Relaxed surfaces of GaAlSe3 (Pnma)

Miller indices refer to the conventional cell with roughly a = 10.2 Å, b = 3.8 Å, c = 12.6 Å. A slab's termination, or an adsorbate's site, needn't be the most stable one. Unless it was free, the lattice is the bulk crystal's, which may come from another functional.

A (001) slab (4 Al, 4 Ga and 12 Se atoms), relaxed in r2SCAN+rVV10:
20
Lattice="3.7342 0 0 0 10.2662 0 0 0 24.0195" pbc="T T F"
Se 2.801 0.825 6.855
Se 2.801 7.782 7.178
Al 0.934 9.526 7.55
Se 0.934 4.275 7.983
Ga 2.801 2.761 8.237
Ga 2.801 7.954 9.574
Se 0.934 9.444 10.034
Se 2.801 2.433 10.633
Al 0.934 4.118 10.552
Se 2.801 5.922 10.829
Se 0.934 4.344 13.191
Se 0.934 7.833 13.386
Al 2.801 6.148 13.467
Se 2.801 0.822 13.986
Ga 0.934 2.312 14.446
Ga 0.934 7.505 15.783
Se 2.801 5.991 16.036
Al 2.801 0.74 16.469
Se 0.934 2.485 16.841
Se 0.934 9.441 17.165
